Relaxed point defects in SiPN3 (Cc)

Each is one defect in a periodic cell, named by the atoms that it adds and removes. Nearby atoms may have rearranged, and its site needn't be the most stable one. Unless it was free, the lattice is the bulk crystal's, which may come from another functional.

N in place of one Si atom (N49P16Si15, charge -3), loosely relaxed in r2SCAN:
80
Lattice="0 10.521 0 9.1201 5.2605 0.0422 -0.0435 5.2605 -9.3538" pbc="T T T"
N 2.792 7.343 -8.814
N 7.069 9.735 -8.806
N 2.602 12.469 -8.775
N 7.107 15.085 -8.766
N 2.005 9.824 -8.696
N 6.391 12.298 -8.652
N 6.462 17.605 -8.659
N 1.92 14.991 -8.631
N 4.493 14.314 -8.298
N 9.026 16.907 -8.262
N 4.529 9.238 -8.208
P 3.085 8.701 -8.057
P 7.614 11.203 -8.116
P 2.987 14.019 -8.074
Si 6.019 8.652 -7.965
Si 1.509 11.343 -8.009
Si 6.028 13.884 -7.985
P 7.557 16.539 -8.023
N 8.697 13.025 -7.897
N 0.652 7.881 -7.696
N 2.682 8.556 -6.393
N 7.136 11.026 -6.447
N 2.607 13.766 -6.439
N 7.093 16.315 -6.425
N 6.56 8.49 -6.315
N 1.968 11.235 -6.336
N 6.581 13.773 -6.318
N 1.873 6.028 -6.172
N 4.47 6.646 -5.952
N 9.084 9.208 -5.929
N 4.498 11.923 -5.938
N -0.024 9.41 -5.804
Si 1.521 4.482 -5.741
P 2.976 7.015 -5.724
P 7.63 9.593 -5.704
Si 6.085 12.211 -5.67
P 3.035 12.331 -5.712
P 7.602 14.903 -5.653
Si 6.023 6.974 -5.631
Si 1.587 9.681 -5.629
N 2.62 7.308 -4.058
N 7.168 9.837 -4.088
N 2.563 12.528 -4.108
N 7.108 15.119 -4.071
N 1.964 4.522 -3.998
N 6.531 7.125 -3.97
N 2.032 9.842 -3.963
N 6.547 12.368 -4
N 4.538 9.106 -3.57
N 9.071 11.703 -3.59
N 4.505 14.311 -3.643
N 9.056 16.946 -3.53
Si 1.544 6.096 -3.375
P 7.624 11.29 -3.358
P 3.025 13.975 -3.378
P 3.067 8.726 -3.317
Si 6.086 8.681 -3.294
Si 1.526 11.36 -3.267
Si 6.055 13.911 -3.318
P 7.593 16.559 -3.319
N 2.616 3.242 -1.787
N 7.155 11.039 -1.755
N 7.095 5.777 -1.738
N 1.951 5.964 -1.675
N 2.586 8.516 -1.735
N 6.595 13.735 -1.683
N 6.583 8.494 -1.637
N 1.989 11.252 -1.611
N 4.473 6.658 -1.378
N 4.53 11.9 -1.426
N 9.103 14.597 -1.276
N 9.101 9.254 -1.234
Si 1.559 4.398 -0.995
P 3.024 7.048 -1.031
Si 6.022 6.955 -0.96
P 7.63 9.599 -1.004
Si 6.067 12.212 -0.989
P 3.101 12.324 -0.972
P 7.621 14.841 -1.017
Si 1.538 9.729 -0.86

N in place of one Si atom (N49P16Si15, charge -5), loosely relaxed in r2SCAN:
80
Lattice="0 10.521 0 9.1201 5.2605 0.0422 -0.0435 5.2605 -9.3538" pbc="T T T"
N 2.722 7.385 -8.814
N 7.202 9.678 -8.837
N 2.577 12.524 -8.788
N 7.111 15.045 -8.756
N 2.145 9.914 -8.74
N 6.449 12.278 -8.67
N 1.964 15.044 -8.676
N 6.476 17.578 -8.642
P 8.054 11.498 -8.535
N 4.509 14.278 -8.273
N 9.035 16.854 -8.251
N 4.6 9.172 -8.221
N 8.762 12.968 -8.169
P 3.133 8.725 -8.075
P 2.989 14.053 -8.082
Si 6.142 8.707 -7.964
Si 1.53 11.363 -8.024
Si 6.048 13.807 -7.979
P 7.555 16.503 -8.024
N 0.542 8.249 -7.76
N 2.581 13.799 -6.454
N 2.7 8.573 -6.408
N 7.082 16.265 -6.431
N 6.59 8.447 -6.298
N 1.957 11.252 -6.345
N 6.609 13.712 -6.316
N 1.832 6.049 -6.18
N 7.072 10.962 -6.227
N 4.448 6.623 -5.945
N 9.071 9.172 -5.874
N 4.469 11.974 -5.918
Si 1.475 4.504 -5.741
P 2.955 7.015 -5.743
Si 6.016 6.956 -5.657
N -0.021 9.411 -5.744
P 7.61 9.625 -5.666
P 3.013 12.367 -5.715
P 7.595 14.848 -5.656
Si 1.59 9.686 -5.642
Si 6.092 12.124 -5.646
N 2.594 7.339 -4.074
N 2.514 12.567 -4.114
N 7.09 15.061 -4.086
N 1.968 4.566 -3.997
N 6.501 7.075 -3.984
N 7.244 9.742 -3.974
N 2.074 9.875 -3.981
N 6.476 12.316 -3.947
N 4.565 9.074 -3.564
N 4.5 14.305 -3.628
N 9.031 11.71 -3.548
N 9.018 16.91 -3.532
Si 1.514 6.13 -3.377
P 3.01 14.003 -3.383
Si 6.117 8.633 -3.275
P 3.082 8.74 -3.325
P 7.586 11.248 -3.331
Si 1.497 11.372 -3.283
Si 6.044 13.865 -3.296
P 7.551 16.502 -3.333
N 2.616 3.259 -1.795
N 7.015 5.692 -1.802
N 1.957 5.999 -1.688
N 2.603 8.544 -1.746
N 7.133 11.001 -1.717
N 6.612 13.687 -1.685
N 6.621 8.44 -1.632
N 1.977 11.275 -1.635
N -0.001 9.302 -1.428
N 4.514 11.903 -1.373
N 0.01 4.049 -1.275
N 4.479 6.674 -1.342
Si 1.588 4.432 -0.989
P 3.029 7.078 -1.037
P 7.641 9.566 -0.99
Si 6.069 12.199 -0.963
P 3.076 12.339 -0.962
P 7.638 14.806 -1.007
Si 6.055 6.911 -0.947
Si 1.515 9.749 -0.887

N in place of one Si atom (N49P16Si15, charge -7), loosely relaxed in r2SCAN:
80
Lattice="0 10.521 0 9.1201 5.2605 0.0422 -0.0435 5.2605 -9.3538" pbc="T T T"
N 2.778 7.359 -8.843
N 7.189 9.78 -8.81
N 2.133 9.866 -8.84
N 2.425 12.477 -8.837
N 1.879 15.007 -8.678
N 6.439 12.364 -8.634
N 6.524 17.711 -8.588
P 8.018 11.588 -8.511
N 6.667 15.26 -8.456
N 4.371 14.092 -8.252
N 4.582 9.235 -8.193
N 8.741 13.085 -8.177
N 8.947 16.711 -8.242
P 3.133 8.722 -8.11
Si 1.433 11.27 -8.08
P 2.869 13.967 -8.092
Si 6.138 8.776 -7.948
Si 5.958 13.89 -7.907
P 7.431 16.482 -7.929
N 0.532 8.342 -7.766
N 2.474 13.722 -6.472
N 2.677 8.552 -6.436
N 1.933 11.182 -6.394
N 6.546 8.526 -6.266
N 1.882 6.018 -6.222
N 7.068 11.026 -6.22
N 6.517 13.765 -6.223
N 7.18 16.392 -6.244
N 4.477 6.648 -5.955
N 9.041 9.221 -5.861
N 4.45 11.941 -5.89
Si 1.466 4.488 -5.75
P 2.977 7.011 -5.768
P 2.977 12.304 -5.751
Si 1.546 9.638 -5.653
Si 6.032 7.016 -5.607
P 7.581 9.683 -5.639
Si 6.076 12.168 -5.597
N 9.057 14.599 -5.634
P 7.556 14.886 -5.599
N 2.068 4.553 -4.06
N 2.603 7.328 -4.103
N 2.5 12.533 -4.145
N 7.225 9.78 -3.975
N 2.057 9.862 -4
N 7.092 15.083 -4.015
N 6.481 7.102 -3.946
N 6.518 12.322 -3.908
N 4.555 14.254 -3.733
N 9.071 11.696 -3.631
N 4.56 9.083 -3.548
N 9.01 16.9 -3.507
Si 1.533 6.09 -3.417
P 3.077 13.959 -3.445
P 3.076 8.734 -3.343
P 7.632 11.249 -3.27
Si 1.488 11.366 -3.285
Si 6.077 13.852 -3.262
P 7.531 16.53 -3.294
Si 6.13 8.666 -3.24
N 0.263 3.905 -1.874
N 2.82 3.229 -1.83
N 6.987 5.724 -1.768
N 2.02 5.966 -1.751
N 2.563 8.531 -1.77
N 6.703 8.437 -1.673
N 7.281 11.031 -1.695
N 2.025 11.263 -1.651
N 6.572 13.707 -1.629
N 9.081 14.602 -1.382
N 4.485 6.73 -1.298
N 4.605 11.788 -1.329
Si 1.678 4.361 -1.14
P 3.014 7.071 -1.046
P 8.04 9.361 -0.987
P 3.181 12.294 -0.984
P 7.598 14.85 -0.987
Si 6.075 7.013 -0.923
Si 1.489 9.748 -0.907
Si 6.178 12.12 -0.908

N in place of one Si atom (N49P16Si15, charge +2, atomic moments summing to 0.7 μB), loosely relaxed in r2SCAN:
80
Lattice="0 10.521 0 9.1201 5.2605 0.0422 -0.0435 5.2605 -9.3538" pbc="T T T"
N 2.716 7.411 -8.844
N 2.478 12.675 -8.784
N 7.124 15.189 -8.753
N 1.986 9.924 -8.715
N 7.174 9.896 -8.724
N 6.764 12.471 -8.644
N 6.476 17.718 -8.64
N 1.9 15.188 -8.537
N 4.512 9.202 -8.278
N 4.524 14.322 -8.291
N 0.169 6.147 -8.176
N 9.005 17.043 -8.248
P 3.026 8.81 -8.094
Si 1.452 11.434 -7.992
Si 6.113 14.004 -7.955
P 7.555 16.632 -7.996
Si 6.051 8.736 -7.942
P 7.634 11.284 -7.948
P 3.08 13.994 -7.948
N 1.264 5.643 -7.771
N 1.807 5.842 -6.461
N 2.517 8.518 -6.511
N 7.186 11.1 -6.382
N 2.595 13.752 -6.397
N 7.071 16.376 -6.41
N 6.466 8.568 -6.277
N 1.962 11.239 -6.342
N 6.528 13.831 -6.291
N 4.401 6.64 -6.03
N 4.516 11.894 -5.989
N 9.042 14.583 -5.989
N 9.012 9.173 -5.915
P 2.95 7.076 -5.82
Si 1.473 9.694 -5.677
P 3.061 12.275 -5.691
P 7.589 14.941 -5.674
Si 1.437 4.308 -5.616
Si 5.968 7.001 -5.626
P 7.569 9.601 -5.628
Si 6.064 12.29 -5.614
N 2.492 7.313 -4.2
N 7.118 9.889 -4.055
N 2.601 12.557 -4.105
N 7.174 15.16 -4.069
N 1.987 4.594 -4.024
N 6.477 7.154 -3.963
N 1.96 9.86 -4.012
N 6.516 12.434 -3.954
N 4.533 14.397 -3.658
N 4.492 9.07 -3.643
N 9.044 11.711 -3.62
N 9.052 17.041 -3.594
P 3.018 8.754 -3.411
P 3.074 14.027 -3.398
P 7.599 16.624 -3.35
Si 1.497 6.143 -3.348
Si 6.047 8.713 -3.276
P 7.591 11.346 -3.335
Si 1.497 11.413 -3.322
Si 6.081 14.004 -3.299
N 2.607 3.299 -1.816
N 2.601 8.559 -1.769
N 7.159 5.853 -1.736
N 2.019 6.029 -1.693
N 7.148 11.124 -1.733
N 6.57 8.582 -1.618
N 1.977 11.284 -1.639
N 6.551 13.853 -1.624
N 4.518 11.937 -1.296
N 9.103 9.333 -1.248
N 9.094 14.571 -1.218
N 4.543 6.719 -1.115
Si 1.551 4.475 -1.022
P 3.068 7.115 -1.018
Si 1.517 9.741 -0.988
P 7.635 9.687 -0.998
Si 6.095 12.299 -0.96
P 3.057 12.388 -1.047
P 7.623 14.932 -1.01
Si 6.142 7.037 -0.93

N in place of one Si atom (N49P16Si15, charge -2, atomic moments summing to 0.7 μB), loosely relaxed in r2SCAN:
80
Lattice="0 10.521 0 9.1201 5.2605 0.0422 -0.0435 5.2605 -9.3538" pbc="T T T"
N 2.713 7.389 -8.862
N 2.594 12.482 -8.806
N 1.946 9.841 -8.707
N 7.154 9.871 -8.746
N 2.068 15.035 -8.693
N 7.145 15.144 -8.741
N 6.627 12.404 -8.641
N 6.469 17.683 -8.639
N 4.56 14.23 -8.294
N 4.516 9.259 -8.245
N 9.02 17.007 -8.249
P 3.053 8.736 -8.117
P 3.044 14.003 -8.11
N 0.03 6.05 -7.967
Si 6.027 8.735 -7.961
Si 1.489 11.38 -8.03
Si 6.106 13.939 -7.953
P 7.563 16.609 -8.005
P 7.603 11.261 -7.925
N 0.751 6.839 -7.128
N 2.615 8.562 -6.462
N 2.584 13.789 -6.483
N 7.04 11.042 -6.363
N 1.958 11.259 -6.363
N 7.063 16.348 -6.415
N 1.735 6.082 -6.341
N 6.487 8.521 -6.287
N 6.587 13.788 -6.289
N 4.394 6.607 -5.957
N 9.013 9.214 -5.864
N 4.474 11.955 -5.939
N 9.076 14.658 -5.918
Si 1.461 4.441 -5.787
P 2.942 7.093 -5.762
Si 1.538 9.709 -5.683
P 3.011 12.356 -5.73
P 7.605 14.927 -5.663
Si 5.965 6.98 -5.626
P 7.558 9.599 -5.632
Si 6.034 12.267 -5.601
N 2.015 4.611 -4.107
N 2.529 7.334 -4.136
N 2.545 12.583 -4.139
N 7.148 15.143 -4.065
N 6.491 7.14 -3.963
N 1.994 9.866 -4.014
N 7.115 9.863 -4.035
N 6.523 12.416 -3.946
N 4.522 14.363 -3.652
N 4.498 9.083 -3.62
N 9.045 11.699 -3.601
N 9.053 16.999 -3.579
Si 1.513 6.116 -3.374
P 3.02 8.748 -3.364
P 3.037 14.028 -3.421
Si 6.041 8.693 -3.265
P 7.592 11.322 -3.327
Si 1.517 11.397 -3.306
Si 6.066 13.974 -3.277
P 7.599 16.601 -3.332
N 2.589 3.282 -1.842
N 2.581 8.508 -1.784
N 7.144 5.841 -1.734
N 1.991 5.967 -1.709
N 7.152 11.102 -1.721
N 2.014 11.267 -1.667
N 6.559 8.556 -1.611
N 6.598 13.828 -1.629
N 4.537 11.977 -1.421
N 4.529 6.681 -1.302
N 9.085 9.299 -1.271
N 0.01 9.362 -1.301
Si 1.54 4.414 -1.014
P 3.054 7.057 -1.049
P 7.627 9.657 -0.992
Si 6.067 12.289 -0.965
P 3.085 12.364 -1.014
P 7.663 14.925 -0.994
Si 6.09 7.006 -0.928
Si 1.577 9.758 -0.886

N in place of one Si atom (N49P16Si15, charge -4, atomic moments summing to 0.6 μB), loosely relaxed in r2SCAN:
80
Lattice="0 10.521 0 9.1201 5.2605 0.0422 -0.0435 5.2605 -9.3538" pbc="T T T"
N 2.735 7.339 -8.818
N 7.096 9.718 -8.818
N 2.611 12.484 -8.781
N 7.116 15.08 -8.772
N 2.076 9.86 -8.723
N 6.478 17.589 -8.661
N 6.391 12.296 -8.639
N 1.931 14.997 -8.647
N 4.497 14.32 -8.297
N 9.046 16.888 -8.257
N 4.542 9.173 -8.219
P 3.085 8.685 -8.071
P 7.807 11.413 -8.14
N 8.648 12.916 -8.082
P 2.991 14.029 -8.083
Si 6.067 8.676 -7.988
Si 1.533 11.343 -8.022
Si 6.034 13.88 -7.992
P 7.57 16.531 -8.031
N 0.529 8.083 -7.72
N 2.683 8.546 -6.403
N 7.178 11.048 -6.414
N 2.612 13.76 -6.447
N 7.1 16.308 -6.432
N 6.566 8.499 -6.319
N 1.98 11.222 -6.346
N 6.584 13.767 -6.322
N 1.87 6.016 -6.176
N 4.474 6.638 -5.948
N 9.083 9.191 -5.919
N 4.509 11.922 -5.933
Si 1.517 4.475 -5.745
P 2.974 7.003 -5.737
P 7.631 9.621 -5.717
Si 6.107 12.19 -5.671
P 3.044 12.325 -5.719
N 9.091 14.672 -5.721
P 7.599 14.894 -5.654
Si 6.031 6.982 -5.649
Si 1.585 9.663 -5.641
N 2.622 7.309 -4.068
N 7.187 9.825 -4.075
N 2.56 12.527 -4.115
N 7.096 15.113 -4.077
N 1.97 4.524 -4.001
N 6.535 7.121 -3.981
N 2.051 9.84 -3.976
N 6.543 12.363 -3.993
N 4.552 9.091 -3.565
N 9.071 11.699 -3.576
N 4.509 14.3 -3.64
N 9.051 16.934 -3.537
Si 1.547 6.098 -3.379
P 7.62 11.283 -3.351
P 3.026 13.973 -3.383
P 3.076 8.722 -3.321
Si 6.107 8.674 -3.291
Si 1.522 11.351 -3.281
Si 6.061 13.901 -3.308
P 7.585 16.546 -3.319
N 2.619 3.232 -1.797
N 7.088 5.764 -1.75
N 1.97 5.965 -1.686
N 2.59 8.517 -1.742
N 7.148 11.028 -1.749
N 6.606 13.724 -1.684
N 6.608 8.478 -1.637
N 1.99 11.243 -1.63
N 4.488 6.668 -1.364
N 4.525 11.896 -1.4
N 0.004 4.033 -1.298
N 9.102 14.589 -1.309
Si 1.583 4.401 -0.994
P 3.034 7.052 -1.037
P 7.647 9.59 -1.005
Si 6.069 12.212 -0.985
P 3.086 12.314 -0.965
P 7.622 14.836 -0.984
Si 6.046 6.939 -0.945
Si 1.525 9.727 -0.866

N in place of one Si atom (N49P16Si15, charge -6, atomic moments summing to 0.7 μB), loosely relaxed in r2SCAN:
80
Lattice="0 10.521 0 9.1201 5.2605 0.0422 -0.0435 5.2605 -9.3538" pbc="T T T"
N 2.663 7.249 -8.851
N 7.1 9.742 -8.862
N 2.628 12.367 -8.783
N 7.063 15.168 -8.816
N 2.001 9.747 -8.742
N 6.627 12.5 -8.68
N 1.889 14.867 -8.676
N 6.467 17.631 -8.67
N 9.054 16.978 -8.409
N 4.459 14.266 -8.298
N 4.486 9.091 -8.229
P 3.029 8.59 -8.089
P 2.962 13.922 -8.095
P 7.593 16.592 -8.068
Si 6.076 8.752 -8.034
Si 1.477 11.247 -8.042
P 8.244 11.969 -8.045
Si 6.03 13.956 -8.003
N 9.047 13.277 -7.638
N 8.988 14.488 -7.071
N 2.561 8.417 -6.463
N 2.565 13.639 -6.465
N 6.546 8.581 -6.35
N 1.891 11.107 -6.353
N 7.261 11.169 -6.371
N 7.241 16.363 -6.443
N 6.515 13.809 -6.331
N 1.99 5.881 -6.213
N 4.542 6.658 -5.967
N 9.062 9.194 -5.932
N 4.489 11.842 -5.948
Si 1.513 4.386 -5.76
P 3.022 6.93 -5.766
P 7.626 9.708 -5.768
Si 6.112 7.013 -5.682
Si 1.373 9.488 -5.702
P 3.004 12.197 -5.736
Si 6.092 12.219 -5.699
P 7.751 14.802 -5.741
N 9.029 14.329 -4.906
N 6.95 15.218 -4.152
N 2.65 7.23 -4.1
N 7.167 9.878 -4.103
N 2.541 12.442 -4.138
N 1.931 4.44 -4.014
N 6.612 7.193 -4.021
N 2.124 9.784 -4.046
N 6.549 12.415 -4.017
N 4.46 14.239 -3.651
N 4.561 9.026 -3.567
N 9.069 16.884 -3.568
N 9.097 11.648 -3.547
Si 1.567 6.035 -3.393
P 3.081 8.669 -3.361
P 7.616 11.324 -3.383
P 2.991 13.885 -3.407
Si 6.054 13.964 -3.362
P 7.58 16.536 -3.369
Si 6.135 8.699 -3.326
Si 1.523 11.231 -3.32
N 2.559 3.138 -1.825
N 7.14 5.812 -1.773
N 2.591 8.422 -1.768
N 7.143 11.085 -1.78
N 2.057 5.869 -1.715
N 6.596 8.532 -1.669
N 2.013 11.135 -1.664
N 6.564 13.772 -1.733
N 4.524 11.879 -1.392
N 9.077 14.562 -1.358
N 4.57 6.652 -1.28
N 9.085 9.306 -1.268
Si 1.559 4.332 -1.022
P 3.087 6.977 -1.035
P 7.612 9.649 -1.03
P 3.062 12.235 -0.991
Si 6.064 12.271 -1.003
P 7.604 14.866 -0.977
Si 6.15 6.975 -0.923
Si 1.5 9.628 -0.905

Si in place of one N atom (N47P16Si17, charge +1), loosely relaxed in r2SCAN:
80
Lattice="0 10.521 0 9.1201 5.2605 0.0422 -0.0435 5.2605 -9.3538" pbc="T T T"
N 2.54 7.283 -8.786
N 7.06 9.901 -8.776
N 2.732 12.521 -8.792
N 7.138 15.183 -8.771
N 6.513 12.443 -8.66
N 1.968 15.048 -8.671
N 6.314 17.672 -8.683
N 1.882 9.844 -8.647
N 4.412 9.175 -8.303
N 9.041 11.663 -8.311
N 4.533 14.449 -8.271
P 7.573 11.339 -8.05
P 3.097 13.994 -8.054
Si 1.49 6.093 -8.013
P 2.968 8.743 -8.039
Si 5.956 8.735 -8.011
Si 6.088 14.013 -7.986
P 7.531 16.715 -8.03
Si 1.564 11.449 -7.948
Si 9.041 18.416 -7.62
N 2.576 13.728 -6.453
N 2.534 8.47 -6.443
N 7.177 11.108 -6.421
N 7.096 16.393 -6.411
N 1.917 5.937 -6.33
N 6.48 8.576 -6.333
N 2.066 11.176 -6.297
N 6.569 13.841 -6.328
N 4.457 6.653 -5.979
N 9.043 9.123 -6.036
N 4.547 11.953 -5.973
N 9.068 14.618 -5.968
Si 1.524 4.385 -5.654
P 3.003 7.035 -5.703
P 7.538 9.654 -5.695
P 3.091 12.288 -5.675
P 7.604 14.951 -5.695
Si 6.009 7.015 -5.624
Si 1.51 9.661 -5.644
Si 6.104 12.308 -5.645
N 2.578 7.276 -4.102
N 7.172 9.89 -4.101
N 2.601 12.532 -4.089
N 7.15 15.164 -4.091
N 1.951 4.543 -3.995
N 6.527 7.177 -3.977
N 1.966 9.803 -3.977
N 6.544 12.448 -3.983
N 4.517 9.109 -3.653
N 9.07 17.004 -3.659
N 9.073 11.726 -3.616
N 4.497 14.38 -3.638
P 3.059 8.731 -3.369
P 3.045 13.987 -3.355
P 7.617 16.613 -3.364
Si 1.514 6.111 -3.309
Si 6.07 8.724 -3.298
Si 1.502 11.363 -3.327
P 7.611 11.368 -3.348
Si 6.061 14.005 -3.316
N 2.566 3.248 -1.759
N 7.202 5.854 -1.752
N 2.624 8.501 -1.765
N 7.125 11.134 -1.76
N 6.515 13.843 -1.651
N 2.005 5.979 -1.645
N 6.567 8.587 -1.644
N 1.917 11.22 -1.646
N 4.57 6.661 -1.389
N 4.45 11.914 -1.387
N 9.077 9.369 -1.298
N 9.066 14.467 -1.197
P 3.128 7.046 -1.051
Si 1.513 4.437 -0.972
Si 6.114 7.03 -0.984
Si 1.518 9.647 -0.991
P 7.613 9.696 -1.008
P 3.012 12.308 -1.045
Si 5.997 12.283 -1.006
P 7.6 14.907 -1.017

Si in place of one N atom (N47P16Si17, charge +3), loosely relaxed in r2SCAN:
80
Lattice="0 10.521 0 9.1201 5.2605 0.0422 -0.0435 5.2605 -9.3538" pbc="T T T"
N 2.52 7.323 -8.791
N 2.484 12.535 -8.795
N 7.118 15.103 -8.78
N 7.155 9.848 -8.676
N 1.896 9.865 -8.665
N 6.456 12.419 -8.655
N 6.712 17.687 -8.664
N 1.824 15.03 -8.595
N 4.483 9.06 -8.354
N 4.445 14.367 -8.351
N 9.004 11.695 -8.253
Si 0.066 14.021 -8.185
Si 1.471 6.209 -7.972
Si 6.013 8.661 -7.954
P 3.002 8.774 -8.042
Si 1.317 11.41 -7.99
P 7.527 11.397 -7.991
P 3.024 13.949 -8.02
Si 6.007 13.98 -7.98
P 7.703 16.486 -8.017
N 2.595 8.533 -6.443
N 7.068 11.13 -6.409
N 2.524 13.758 -6.446
N 7.205 16.346 -6.421
N 1.979 6.003 -6.335
N 6.558 8.545 -6.313
N 1.816 11.251 -6.329
N 6.467 13.831 -6.312
N 9.06 9.401 -6.229
N 4.527 6.675 -6.031
N 4.414 11.903 -6.015
N 9.046 14.459 -5.974
Si 1.524 4.47 -5.667
P 3.082 7.076 -5.714
Si 1.464 9.647 -5.655
P 7.554 9.697 -5.717
P 2.966 12.292 -5.71
P 7.598 14.863 -5.677
Si 6.088 6.982 -5.644
Si 5.966 12.285 -5.625
N 2.627 7.284 -4.111
N 7.241 9.852 -4.109
N 2.563 12.548 -4.109
N 7.16 15.113 -4.076
N 1.932 4.556 -4.006
N 6.532 7.126 -3.976
N 1.982 9.815 -4
N 6.482 12.393 -3.97
N 4.548 9.127 -3.65
N 9.066 11.778 -3.65
N 4.5 14.371 -3.642
N 9.07 16.952 -3.572
P 3.089 8.741 -3.391
P 7.622 11.349 -3.37
P 3.041 13.993 -3.378
P 7.611 16.568 -3.352
Si 1.506 6.137 -3.342
Si 6.096 8.696 -3.325
Si 1.526 11.369 -3.328
Si 6.052 13.964 -3.304
N 2.612 3.242 -1.772
N 2.609 8.496 -1.78
N 7.171 11.071 -1.772
N 7.175 5.812 -1.722
N 1.946 5.97 -1.668
N 6.56 8.534 -1.661
N 2.01 11.222 -1.654
N 6.596 13.798 -1.644
N 4.5 6.631 -1.277
N 9.091 9.27 -1.264
N 4.547 11.927 -1.19
Si 1.526 4.402 -0.998
P 3.044 7.023 -1.042
Si 6.062 7.008 -0.976
P 7.625 9.614 -1.034
Si 1.598 9.686 -1.019
Si 6.138 12.235 -0.957
P 3.084 12.331 -1.016
P 7.572 14.91 -0.976
N 9.099 14.499 -0.823

Si in place of one N atom (N47P16Si17, charge +5), loosely relaxed in r2SCAN:
80
Lattice="0 10.521 0 9.1201 5.2605 0.0422 -0.0435 5.2605 -9.3538" pbc="T T T"
N 2.548 7.326 -8.809
N 2.367 12.536 -8.791
N 7.128 15.169 -8.767
N 1.929 9.815 -8.687
N 6.512 12.511 -8.662
N 6.735 17.726 -8.666
N 7.155 9.875 -8.636
N 1.825 15.057 -8.581
N 4.5 9.08 -8.374
N 4.404 14.333 -8.364
Si -0.036 14.876 -8.293
N 9.024 11.405 -8.227
P 3.037 8.76 -8.038
Si 1.397 11.285 -7.973
P 7.441 11.457 -7.957
P 2.992 13.909 -8.003
Si 5.984 14.063 -7.964
P 7.716 16.544 -7.993
Si 1.578 6.257 -7.943
Si 5.995 8.633 -7.933
N 2.599 8.496 -6.449
N 9.032 9.333 -6.416
N 7.08 11.168 -6.389
N 2.523 13.715 -6.436
N 7.221 16.37 -6.407
N 1.976 5.982 -6.312
N 6.508 8.552 -6.292
N 1.841 11.198 -6.319
N 6.444 13.863 -6.304
N 4.535 6.64 -6.059
N 4.428 11.877 -6.043
N 9.039 14.442 -6.013
Si 1.52 4.416 -5.698
P 3.104 7.051 -5.696
P 7.52 9.684 -5.74
P 2.983 12.251 -5.705
P 7.602 14.875 -5.676
Si 6.078 6.97 -5.62
Si 1.458 9.599 -5.643
Si 5.945 12.32 -5.603
N 2.66 7.248 -4.102
N 7.28 9.849 -4.131
N 2.584 12.503 -4.112
N 7.168 15.119 -4.071
N 1.888 4.508 -4.029
N 6.525 7.129 -3.958
N 1.961 9.77 -3.988
N 6.484 12.4 -3.963
N 4.549 9.134 -3.651
N 9.084 11.798 -3.683
N 4.485 14.375 -3.666
N 9.076 16.955 -3.563
Si 1.51 6.108 -3.36
P 3.099 8.718 -3.395
P 7.645 11.366 -3.385
P 3.033 13.963 -3.401
P 7.617 16.577 -3.353
Si 6.102 8.711 -3.327
Si 1.529 11.341 -3.332
Si 6.037 13.977 -3.32
N 2.614 3.206 -1.794
N 2.598 8.452 -1.782
N 7.21 11.084 -1.781
N 7.175 5.826 -1.704
N 1.95 5.924 -1.686
N 6.545 8.567 -1.655
N 2.014 11.188 -1.652
N 6.592 13.799 -1.653
N 4.487 6.617 -1.171
N 9.088 9.218 -1.226
N 4.565 11.904 -1.189
Si 1.531 4.36 -1.022
P 3.013 6.986 -1.03
Si 6.05 7.047 -0.981
Si 1.634 9.647 -1.025
P 7.636 9.63 -1.03
Si 6.154 12.222 -0.959
P 3.102 12.306 -1.046
P 7.512 14.916 -0.985
N 9.078 14.509 -0.657

Si in place of one N atom (N47P16Si17, charge +7), loosely relaxed in r2SCAN:
80
Lattice="0 10.521 0 9.1201 5.2605 0.0422 -0.0435 5.2605 -9.3538" pbc="T T T"
N 2.682 7.343 -8.808
N 2.537 12.561 -8.826
N 7.15 15.138 -8.809
N 1.999 9.819 -8.71
N 7.318 9.92 -8.683
N 6.655 12.447 -8.665
N 1.964 15.138 -8.63
N 6.53 17.668 -8.636
N 9.068 16.989 -8.391
N 4.596 9.188 -8.3
N 4.491 14.299 -8.293
Si 1.588 6.207 -8.247
P 3.138 8.82 -8.061
Si 1.487 11.362 -8.068
P 7.642 16.573 -8.092
Si 6.133 8.713 -7.989
P 7.591 11.355 -7.95
P 3.026 13.959 -8.045
Si 6.064 14.01 -8.013
N 0.09 6.582 -7.521
N 2.571 13.644 -6.478
N 2.673 8.519 -6.409
N 1.835 11.167 -6.359
N 7.285 16.304 -6.43
N 6.57 8.559 -6.312
N 7.266 11.247 -6.256
N 6.5 13.79 -6.309
N 4.573 6.64 -5.987
N 4.439 11.68 -5.874
N 9.09 9.293 -5.841
P 3 12.185 -5.771
Si 8.822 12.356 -5.767
N 9.02 14.147 -5.789
Si 6.187 6.944 -5.679
Si 1.513 9.629 -5.64
P 7.608 9.563 -5.605
P 7.519 14.88 -5.633
Si 5.897 12.317 -5.547
P 3.665 7.673 -5.315
Si 1.396 14.109 -5.267
N 2.336 12.714 -4.253
N 2.469 7.386 -4.157
N 7.069 9.872 -4.063
N 9.034 11.715 -4.07
N 7.174 15.157 -4.056
N 2.03 4.597 -4.034
N 6.541 7.143 -4.002
N 4.38 8.743 -4.024
N 1.968 9.925 -3.972
N 6.553 12.468 -3.958
N 4.577 14.298 -3.742
N 9.041 17.065 -3.665
Si 1.532 6.114 -3.441
P 7.538 11.316 -3.384
P 3.131 14.083 -3.357
Si 6.014 8.641 -3.342
P 2.9 8.771 -3.319
Si 1.444 11.451 -3.278
P 7.614 16.63 -3.329
Si 6.104 14.017 -3.227
N 2.697 3.292 -1.786
N 7.304 11.147 -1.781
N 7.194 5.876 -1.73
N 1.904 6.02 -1.743
N 2.704 8.581 -1.736
N 6.452 8.602 -1.67
N 2 11.304 -1.626
N 6.599 13.874 -1.579
N 4.612 11.897 -1.403
N 4.511 6.601 -1.3
N 9.101 9.189 -1.338
N 0.036 9.347 -1.349
P 3.062 7.028 -1.052
P 7.652 9.621 -1.064
P 3.186 12.353 -1.093
Si 1.523 4.416 -1.029
Si 6.069 7.008 -0.978
Si 1.581 9.712 -0.982
Si 6.155 12.294 -0.963
P 7.7 14.961 -1.01
